Relaxed structures: C2/m As2Te3(100) on Fm-3m MgO(100)

2 cells of As2Te3(100) on 10 of MgO(100), with [010] along [001]; the film is strained by +4.4% and +4.1% in the plane and −1.8% along its normal. The learned potential PET-MAD placed the film on the substrate, for up to three pairs of terminations. DFT then relaxed up to 6 Å on each side of the interface, with the rest of the substrate held and the rest of the film rigid, and the same atoms of each slab alone.

The interface (32 As, 90 Mg, 90 O and 48 Te atoms), relaxed in r2SCAN+rVV10:
260
Lattice="2.9591 2.9591 0 -14.7953 14.7953 0 0 0 60.48" pbc="T T F"
O 1.477 1.479 6.686
Mg -0.003 2.959 6.702
Mg 2.956 2.959 6.702
O -1.482 4.438 6.686
O 1.477 4.438 6.686
Mg -2.962 5.918 6.702
Mg -0.003 5.918 6.702
O -4.441 7.397 6.686
O -1.482 7.397 6.686
Mg -5.921 8.877 6.702
Mg -2.962 8.877 6.702
O -7.4 10.356 6.686
O -4.441 10.357 6.686
Mg -8.88 11.836 6.702
Mg -5.921 11.836 6.702
O -10.359 13.316 6.686
O -7.4 13.316 6.686
Mg -11.839 14.795 6.702
Mg -8.88 14.795 6.702
O -10.359 16.275 6.686
Mg 1.477 1.479 8.79
O -0.003 2.958 8.809
O 2.956 2.958 8.809
Mg -1.482 4.439 8.79
Mg 1.477 4.439 8.79
O -2.962 5.918 8.809
O -0.003 5.918 8.809
Mg -4.441 7.397 8.79
Mg -1.482 7.397 8.79
O -5.921 8.877 8.809
O -2.962 8.877 8.809
Mg -7.4 10.357 8.79
Mg -4.441 10.357 8.79
O -8.88 11.836 8.809
O -5.921 11.836 8.809
Mg -10.359 13.316 8.79
Mg -7.4 13.316 8.79
O -11.839 14.795 8.809
O -8.88 14.795 8.809
Mg -10.359 16.275 8.79
O 1.478 1.479 10.902
Mg -0.002 2.959 10.885
Mg 2.957 2.959 10.885
O -1.481 4.438 10.902
O 1.478 4.438 10.902
Mg -2.961 5.918 10.885
Mg -0.002 5.918 10.885
O -4.44 7.397 10.902
O -1.481 7.397 10.902
Mg -5.92 8.877 10.885
Mg -2.961 8.877 10.885
O -7.4 10.356 10.902
O -4.44 10.356 10.902
Mg -8.879 11.836 10.885
Mg -5.92 11.836 10.885
O -10.358 13.315 10.902
O -7.399 13.315 10.902
Mg -11.838 14.795 10.885
Mg -8.879 14.795 10.885
O -10.358 16.274 10.902
O 0 0 12.985
Mg -1.479 1.479 12.985
Mg 1.48 1.48 12.985
O -2.959 2.959 12.985
O 0 2.959 12.985
Mg -4.439 4.439 12.985
Mg -1.48 4.439 12.985
O -5.918 5.918 12.985
O -2.959 5.918 12.985
Mg -7.398 7.398 12.985
Mg -4.439 7.398 12.985
O -8.877 8.877 12.985
O -5.918 8.877 12.985
Mg -10.357 10.357 12.985
Mg -7.398 10.357 12.985
O -11.836 11.836 12.985
O -8.877 11.836 12.985
Mg -13.316 13.316 12.985
Mg -10.357 13.316 12.985
O -11.836 14.795 12.985
Mg 0 0 15.077
O -1.479 1.479 15.077
O 1.48 1.48 15.077
Mg -2.959 2.959 15.077
Mg 0 2.959 15.077
O -4.439 4.439 15.077
O -1.48 4.439 15.077
Mg -5.918 5.918 15.077
Mg -2.959 5.918 15.077
O -7.398 7.398 15.077
O -4.439 7.398 15.077
Mg -8.877 8.877 15.077
Mg -5.918 8.877 15.077
O -10.357 10.357 15.077
O -7.398 10.357 15.077
Mg -11.836 11.836 15.077
Mg -8.877 11.836 15.077
O -13.316 13.316 15.077
O -10.357 13.316 15.077
Mg -11.836 14.795 15.077
O 0 0 17.169
Mg -1.48 1.48 17.169
Mg 1.48 1.48 17.169
O -2.959 2.959 17.169
O 0 2.959 17.169
Mg -4.439 4.439 17.169
Mg -1.48 4.439 17.169
O -5.918 5.918 17.169
O -2.959 5.918 17.169
Mg -7.398 7.398 17.169
Mg -4.439 7.398 17.169
O -8.877 8.877 17.169
O -5.918 8.877 17.169
Mg -10.357 10.357 17.169
Mg -7.398 10.357 17.169
O -11.836 11.836 17.169
O -8.877 11.836 17.169
Mg -13.316 13.316 17.169
Mg -10.357 13.316 17.169
O -11.836 14.795 17.169
O -1.479 1.478 19.267
O 1.48 1.477 19.27
Mg -2.959 2.961 19.267
Mg 0.001 2.957 19.267
O -4.438 4.44 19.269
O -1.479 4.44 19.266
Mg -5.917 5.918 19.271
Mg -2.959 5.92 19.269
O -7.396 7.397 19.269
O -4.438 7.398 19.27
Mg -8.876 8.876 19.267
Mg -5.916 8.876 19.27
O -7.397 10.356 19.266
Mg -8.88 11.836 19.269
O -10.359 13.315 19.27
O -7.399 13.315 19.267
Mg -11.837 14.794 19.272
Mg -8.88 14.795 19.271
O -10.357 16.274 19.271
Mg -11.835 17.752 19.271
O -2.957 2.963 21.359
O 0.001 2.956 21.36
Mg -4.438 4.443 21.375
Mg -1.478 4.444 21.365
Mg 1.481 4.436 21.366
O -5.915 5.919 21.372
O -2.959 5.923 21.366
Mg -7.393 7.395 21.375
Mg -4.437 7.399 21.379
O -8.874 8.875 21.358
O -5.914 8.875 21.367
Mg -7.395 10.355 21.364
O -8.882 11.833 21.362
Mg -10.361 13.314 21.378
Mg -7.402 13.313 21.368
O -11.837 14.793 21.374
O -8.882 14.795 21.369
Mg -13.314 16.27 21.377
Mg -10.358 16.273 21.381
O -11.836 17.751 21.37
Mg -2.958 2.969 23.445
Mg 0.004 2.957 23.438
Mg -5.915 11.829 23.434
O 1.476 1.477 23.497
O -4.434 4.442 23.502
O 1.476 4.431 23.476
O -1.474 4.452 23.461
Mg -5.916 5.92 23.471
Mg -2.956 5.923 23.458
O -7.395 7.4 23.496
O -4.435 7.399 23.501
Mg -5.911 8.874 23.464
O -7.386 10.354 23.468
Mg -8.887 11.834 23.453
O -10.361 13.311 23.502
O -7.408 13.305 23.468
Mg -11.839 14.793 23.473
Mg -8.882 14.791 23.461
O -10.358 16.271 23.503
Mg -11.835 17.748 23.468
Te -1.287 2.894 26.433
Te -8.672 10.405 26.421
As -0.806 5.319 27.577
Te -4.87 9.537 27.645
As -8.117 12.86 27.599
Te -12.301 16.895 27.655
As -0.092 1.707 28.839
As -7.442 9.171 28.83
Te -4.002 5.706 28.902
Te -11.43 13.075 28.911
Te 0.071 4.507 29.892
Te -7.274 11.96 29.895
As -3.835 8.46 29.988
As -11.226 15.856 30.011
Te -6.392 8.1 31.147
As -3.11 4.782 31.191
As -10.507 12.174 31.196
Te -13.812 15.453 31.172
Te -2.537 7.166 32.461
Te -9.934 14.563 32.461
Te 0.613 4.07 33.417
Te -6.785 11.468 33.417
As -1.806 3.492 34.612
As -9.204 10.889 34.612
Te -5.836 7.534 34.796
Te -13.234 14.932 34.796
As 1.87 2.767 35.892
As -5.527 10.165 35.892
Te -2.044 6.68 36.126
Te -9.442 14.078 36.126
Te -0.933 2.637 36.931
Te -8.33 10.034 36.931
As -4.847 6.549 37.165
As -12.245 13.946 37.165
Te -4.539 9.187 38.257
Te -11.937 16.584 38.257
As -1.162 5.828 38.44
As -8.56 13.226 38.44
Te -3.579 5.249 39.633
Te -10.977 12.647 39.633
Te -0.429 2.154 40.59
Te -7.827 9.551 40.59
As 0.11 4.534 41.785
As -7.287 11.932 41.785
Te -3.92 8.577 41.968
Te -11.317 15.975 41.968
As 0.828 0.851 43.064
As -6.57 8.249 43.064
Te -3.087 4.764 43.298
Te -10.484 12.161 43.298
Te 0.984 3.679 44.104
Te -6.414 11.077 44.104
As -2.931 7.591 44.337
As -10.329 14.989 44.337
Te -5.582 7.27 45.429
Te -12.979 14.668 45.429
As -2.205 3.912 45.612
As -9.602 11.31 45.612
Te -1.663 6.292 46.806
Te -9.061 13.69 46.806
Te 1.487 3.196 47.762
Te -5.911 10.594 47.762
As -0.932 2.618 48.957
As -8.33 10.015 48.957
Te -4.971 6.671 49.07
Te -12.369 14.068 49.07
As -4.64 9.3 50.213
As -12.038 16.697 50.213
Te -1.173 5.849 50.444
Te -8.57 13.246 50.444
Te -0.025 1.722 51.252
Te -7.422 9.119 51.252
As -3.999 5.706 51.437
As -11.396 13.103 51.437
Te -3.641 8.314 52.58
Te -11.039 15.711 52.58
As -0.374 5.054 52.798
As -7.772 12.452 52.798
Te -2.777 4.491 53.979
Te -10.175 11.889 53.979

The strained slab of C2/m As2Te3(100) alone (32 As and 48 Te atoms), relaxed in r2SCAN+rVV10:
80
Lattice="2.9591 2.9591 0 -14.7953 14.7953 0 0 0 40.96" pbc="T T F"
Te -1.216 2.885 6.65
Te -8.614 10.284 6.651
As -0.689 5.317 7.813
As -8.088 12.716 7.812
Te -4.843 9.473 8.033
Te -12.241 16.87 8.033
As -0.033 1.702 9.171
As -7.431 9.1 9.171
Te -4.023 5.697 9.275
Te -11.421 13.095 9.274
Te 0.108 4.524 10.161
Te -7.29 11.923 10.16
As -3.812 8.438 10.378
As -11.21 15.836 10.378
As -3.078 4.744 11.529
Te -6.417 8.092 11.508
As -10.477 12.143 11.528
Te -13.815 15.489 11.508
Te -2.492 7.116 12.816
Te -9.889 14.514 12.816
Te 0.658 4.021 13.772
Te -6.739 11.418 13.772
As -1.761 3.442 14.967
As -9.159 10.84 14.967
Te -5.791 7.485 15.151
Te -13.189 14.883 15.151
As 1.915 2.718 16.247
As -5.482 10.116 16.247
Te -1.999 6.63 16.48
Te -9.396 14.028 16.48
Te -0.887 2.587 17.286
Te -8.285 9.985 17.286
As -4.802 6.499 17.519
As -12.2 13.897 17.519
Te -4.494 9.137 18.612
Te -11.891 16.535 18.612
As -1.117 5.779 18.795
As -8.514 13.177 18.795
Te -3.534 5.2 19.988
Te -10.932 12.597 19.988
Te -0.384 2.104 20.945
Te -7.782 9.502 20.945
As 0.156 4.485 22.14
As -7.242 11.883 22.14
Te -3.874 8.527 22.323
Te -11.272 15.925 22.323
As -6.525 8.199 23.419
As -13.923 15.597 23.419
Te -3.041 4.714 23.653
Te -10.439 12.112 23.653
Te 1.029 3.63 24.459
Te -6.369 11.028 24.459
As -2.886 7.542 24.692
As -10.283 14.94 24.692
Te -5.536 7.221 25.784
Te -12.934 14.618 25.784
As -2.159 3.862 25.967
As -9.557 11.26 25.967
Te -1.618 6.242 27.161
Te -9.015 13.64 27.161
Te 1.532 3.147 28.117
Te -5.866 10.544 28.117
As -0.887 2.568 29.312
As -8.285 9.966 29.312
Te -4.926 6.621 29.425
Te -12.324 14.019 29.425
As -4.595 9.25 30.568
As -11.993 16.648 30.568
Te -1.128 5.799 30.799
Te -8.525 13.197 30.799
Te 0.02 1.672 31.607
Te -7.377 9.07 31.607
As -3.954 5.656 31.792
As -11.351 13.054 31.792
Te -3.596 8.264 32.934
Te -10.994 15.662 32.934
As -0.329 5.005 33.153
As -7.727 12.403 33.153
Te -2.732 4.441 34.334
Te -10.13 11.839 34.334
